Relaxed structures from a DFT study of BCl3 adsorbed on Si0.5Ge0.5(100)-(2×1), with one Cl on each dimer atom

They can include metastable forms and reference structures, such as a clean host or a free molecule. Learned potentials proposed many of the starting structures, and made any amorphous part.

A slab (BCl11Ge28H16Si28), relaxed in r2SCAN+rVV10 with the first 32 atoms held:
84
Lattice="11.0667 0 0 0 11.0667 0 0 0 32" pbc="T T F"
H 3.596 0.844 5.008
H 9.13 0.837 5.006
H 4.705 1.918 5.013
H 10.255 1.961 5.027
H 0.814 3.579 5.035
H 6.37 3.603 5.013
H 1.926 4.693 5.019
H 7.489 4.716 5.039
H 9.122 6.337 5.039
H 3.593 6.367 5
H 4.722 7.495 5.027
H 10.248 7.492 5.04
H 0.82 9.111 5.042
H 6.348 9.117 5.04
H 1.931 10.231 5.012
H 7.464 10.232 5.009
Ge 2.767 0 5.954
Ge 8.3 0 5.954
Si 0 2.767 5.954
Ge 5.533 2.767 5.954
Ge 2.767 5.533 5.954
Si 8.3 5.533 5.954
Si 0 8.3 5.954
Si 5.533 8.3 5.954
Si 1.383 1.383 7.337
Ge 6.917 1.383 7.337
Si 4.15 4.15 7.337
Ge 9.683 4.15 7.337
Si 1.383 6.917 7.337
Si 6.917 6.917 7.337
Ge 4.15 9.683 7.337
Ge 9.683 9.683 7.337
Si 2.725 2.804 8.669
Si 0.048 5.513 8.697
Ge 5.536 5.533 8.717
Ge 2.753 8.28 8.734
Si 8.258 8.302 8.682
Si 5.545 11.049 8.71
Ge 0.001 0.044 8.757
Ge 8.331 2.743 8.778
Ge 4.114 1.383 9.991
Ge 9.66 6.897 9.985
Si 1.366 4.125 10.121
Si 6.936 4.161 10.06
Si 1.402 9.703 10.058
Si 9.714 1.401 10.215
Ge 4.162 6.922 10.208
Ge 6.903 9.665 10.156
Ge 5.537 2.774 11.372
Si 8.28 5.538 11.369
Ge 11.056 8.322 11.36
Si 2.768 11.056 11.379
Si 0.034 2.765 11.566
Ge 2.729 5.491 11.59
Si 5.535 8.307 11.628
Ge 8.336 11.062 11.612
Si 1.432 1.295 12.828
Si 6.967 6.843 12.838
Ge 6.833 1.415 12.931
Ge 4.219 4.1 12.938
Ge 9.652 4.229 12.859
Ge 1.294 6.965 12.915
Si 9.775 9.63 12.886
Si 4.103 9.767 12.851
Si 5.013 0.446 14.133
Ge 3.268 2.183 14.114
Ge 7.762 3.327 14.134
Si 6.041 5.097 14.127
Si 10.548 6.036 14.144
Ge 8.811 7.78 14.068
Ge 2.245 8.877 14.095
Si 0.477 10.605 14.082
Cl 11.042 0.047 16.001
Cl 5.575 5.632 16.046
Cl 2.713 2.684 16.143
Cl 11.016 5.532 16.066
Cl 2.746 8.388 16.142
Cl 8.199 8.367 16.063
Cl 5.489 11.008 16.057
Cl 8.278 2.855 16.18
Cl 10.893 8.125 18.737
Cl 8.77 5.992 18.965
B 9.254 7.66 19.087
Cl 8.098 8.863 19.589

A slab (BCl11Ge28H16Si28), relaxed in r2SCAN+rVV10 with the first 32 atoms held:
84
Lattice="11.0667 0 0 0 11.0667 0 0 0 32" pbc="T T F"
H 3.596 0.844 5.008
H 9.13 0.837 5.006
H 4.705 1.918 5.013
H 10.255 1.961 5.027
H 0.814 3.579 5.035
H 6.37 3.603 5.013
H 1.926 4.693 5.019
H 7.489 4.716 5.039
H 9.122 6.337 5.039
H 3.593 6.367 5
H 4.722 7.495 5.027
H 10.248 7.492 5.04
H 0.82 9.111 5.042
H 6.348 9.117 5.04
H 1.931 10.231 5.012
H 7.464 10.232 5.009
Ge 2.767 0 5.954
Ge 8.3 0 5.954
Si 0 2.767 5.954
Ge 5.533 2.767 5.954
Ge 2.767 5.533 5.954
Si 8.3 5.533 5.954
Si 0 8.3 5.954
Si 5.533 8.3 5.954
Si 1.383 1.383 7.337
Ge 6.917 1.383 7.337
Si 4.15 4.15 7.337
Ge 9.683 4.15 7.337
Si 1.383 6.917 7.337
Si 6.917 6.917 7.337
Ge 4.15 9.683 7.337
Ge 9.683 9.683 7.337
Si 2.725 2.805 8.668
Si 0.047 5.514 8.697
Ge 5.536 5.533 8.718
Ge 2.752 8.28 8.734
Si 8.258 8.301 8.682
Si 5.546 11.048 8.709
Ge 0.001 0.044 8.758
Ge 8.331 2.743 8.778
Ge 4.114 1.383 9.986
Ge 9.66 6.896 9.987
Si 1.366 4.127 10.121
Si 6.937 4.161 10.06
Si 1.401 9.701 10.059
Si 9.714 1.403 10.215
Ge 4.161 6.923 10.209
Ge 6.903 9.665 10.156
Ge 5.537 2.774 11.368
Si 8.281 5.536 11.373
Ge 11.055 8.32 11.364
Si 2.771 11.056 11.375
Si 0.034 2.768 11.566
Ge 2.727 5.493 11.592
Si 5.534 8.308 11.628
Ge 8.335 11.063 11.61
Si 1.436 1.298 12.82
Si 6.966 6.843 12.837
Ge 6.832 1.415 12.927
Ge 4.219 4.099 12.933
Ge 9.654 4.229 12.868
Ge 1.293 6.965 12.923
Si 9.773 9.633 12.887
Si 4.103 9.769 12.851
Si 5.015 0.447 14.133
Ge 3.269 2.183 14.112
Ge 7.76 3.324 14.135
Si 6.038 5.095 14.124
Ge 8.807 7.783 14.068
Ge 2.244 8.884 14.096
Si 0.477 10.615 14.074
Si 10.543 6.043 14.153
Cl 11.029 0.088 15.979
Cl 5.553 5.627 16.04
Cl 2.709 2.69 16.138
Cl 10.986 5.571 16.092
Cl 8.188 8.322 16.073
Cl 2.753 8.403 16.143
Cl 5.503 11.01 16.054
Cl 8.271 2.838 16.179
Cl 11.012 8.668 18.708
Cl 8.805 10.721 18.832
B 9.364 9.087 19.071
Cl 8.274 7.883 19.696

A slab (BCl11Ge28H16Si28), relaxed in r2SCAN+rVV10 with the first 32 atoms held:
84
Lattice="11.0667 0 0 0 11.0667 0 0 0 32" pbc="T T F"
H 3.596 0.844 5.008
H 9.13 0.837 5.006
H 4.705 1.918 5.013
H 10.255 1.961 5.027
H 0.814 3.579 5.035
H 6.37 3.603 5.013
H 1.926 4.693 5.019
H 7.489 4.716 5.039
H 9.122 6.337 5.039
H 3.593 6.367 5
H 4.722 7.495 5.027
H 10.248 7.492 5.04
H 0.82 9.111 5.042
H 6.348 9.117 5.04
H 1.931 10.231 5.012
H 7.464 10.232 5.009
Ge 2.767 0 5.954
Ge 8.3 0 5.954
Si 0 2.767 5.954
Ge 5.533 2.767 5.954
Ge 2.767 5.533 5.954
Si 8.3 5.533 5.954
Si 0 8.3 5.954
Si 5.533 8.3 5.954
Si 1.383 1.383 7.337
Ge 6.917 1.383 7.337
Si 4.15 4.15 7.337
Ge 9.683 4.15 7.337
Si 1.383 6.917 7.337
Si 6.917 6.917 7.337
Ge 4.15 9.683 7.337
Ge 9.683 9.683 7.337
Si 2.725 2.804 8.669
Si 0.047 5.514 8.697
Ge 5.537 5.533 8.718
Ge 2.752 8.28 8.735
Si 8.259 8.301 8.682
Si 5.546 11.048 8.709
Ge 0.002 0.043 8.758
Ge 8.331 2.743 8.778
Ge 4.115 1.382 9.987
Ge 9.66 6.896 9.987
Si 1.366 4.127 10.121
Si 6.937 4.161 10.06
Si 1.401 9.701 10.06
Si 9.715 1.402 10.215
Ge 4.161 6.923 10.209
Ge 6.903 9.665 10.156
Ge 5.537 2.774 11.368
Si 8.282 5.536 11.372
Ge 11.055 8.32 11.365
Si 2.772 11.055 11.376
Si 0.034 2.768 11.566
Ge 2.728 5.492 11.593
Si 5.535 8.307 11.628
Ge 8.335 11.063 11.61
Si 1.437 1.298 12.819
Si 6.967 6.843 12.837
Ge 6.832 1.416 12.927
Ge 4.22 4.098 12.933
Ge 9.654 4.229 12.867
Ge 1.294 6.965 12.924
Si 9.773 9.633 12.888
Si 4.104 9.768 12.852
Si 5.017 0.446 14.133
Ge 3.27 2.182 14.113
Ge 7.761 3.324 14.135
Si 6.039 5.095 14.124
Ge 8.809 7.782 14.069
Ge 2.243 8.884 14.097
Si 0.478 10.615 14.072
Si 10.545 6.041 14.153
Cl 11.035 0.087 15.979
Cl 5.551 5.628 16.039
Cl 2.709 2.69 16.138
Cl 10.988 5.568 16.091
Cl 8.192 8.312 16.077
Cl 2.739 8.411 16.149
Cl 5.508 11.008 16.053
Cl 8.273 2.837 16.179
Cl 8.687 10.954 18.712
Cl 10.831 8.835 18.843
B 9.178 9.322 19.076
Cl 8.012 8.186 19.692

A slab (BCl11Ge28H16Si28), relaxed in r2SCAN+rVV10 with the first 32 atoms held:
84
Lattice="11.0667 0 0 0 11.0667 0 0 0 32" pbc="T T F"
H 3.596 0.844 5.008
H 9.13 0.837 5.006
H 4.705 1.918 5.013
H 10.255 1.961 5.027
H 0.814 3.579 5.035
H 6.37 3.603 5.013
H 1.926 4.693 5.019
H 7.489 4.716 5.039
H 9.122 6.337 5.039
H 3.593 6.367 5
H 4.722 7.495 5.027
H 10.248 7.492 5.04
H 0.82 9.111 5.042
H 6.348 9.117 5.04
H 1.931 10.231 5.012
H 7.464 10.232 5.009
Ge 2.767 0 5.954
Ge 8.3 0 5.954
Si 0 2.767 5.954
Ge 5.533 2.767 5.954
Ge 2.767 5.533 5.954
Si 8.3 5.533 5.954
Si 0 8.3 5.954
Si 5.533 8.3 5.954
Si 1.383 1.383 7.337
Ge 6.917 1.383 7.337
Si 4.15 4.15 7.337
Ge 9.683 4.15 7.337
Si 1.383 6.917 7.337
Si 6.917 6.917 7.337
Ge 4.15 9.683 7.337
Ge 9.683 9.683 7.337
Si 2.725 2.804 8.669
Si 0.048 5.513 8.697
Ge 5.536 5.533 8.717
Ge 2.753 8.28 8.734
Si 8.258 8.302 8.682
Si 5.545 11.049 8.71
Ge 0.001 0.044 8.757
Ge 8.331 2.743 8.778
Ge 4.114 1.383 9.991
Ge 9.66 6.897 9.985
Si 1.366 4.125 10.121
Si 6.936 4.161 10.059
Si 1.403 9.703 10.057
Si 9.714 1.401 10.215
Ge 4.162 6.923 10.208
Ge 6.904 9.665 10.156
Ge 5.538 2.775 11.372
Si 8.28 5.538 11.369
Ge 11.057 8.322 11.359
Si 2.768 11.056 11.379
Si 0.034 2.765 11.566
Ge 2.729 5.491 11.59
Si 5.535 8.308 11.628
Ge 8.336 11.062 11.612
Si 1.431 1.295 12.828
Si 6.968 6.843 12.837
Ge 6.834 1.415 12.932
Ge 4.219 4.101 12.938
Ge 9.652 4.229 12.859
Ge 1.294 6.965 12.914
Si 9.776 9.629 12.885
Si 4.104 9.767 12.851
Si 5.013 0.447 14.132
Ge 3.268 2.183 14.114
Ge 7.763 3.327 14.134
Si 6.041 5.097 14.126
Si 10.549 6.035 14.144
Ge 8.812 7.78 14.068
Ge 2.246 8.877 14.094
Si 0.478 10.604 14.082
Cl 11.042 0.047 16.001
Cl 5.576 5.633 16.046
Cl 2.713 2.685 16.142
Cl 11.018 5.531 16.066
Cl 2.749 8.387 16.141
Cl 8.198 8.371 16.061
Cl 5.488 11.009 16.057
Cl 8.28 2.859 16.181
Cl 10.925 8.122 18.738
Cl 8.777 6.015 18.985
B 9.28 7.678 19.093
Cl 8.138 8.898 19.586
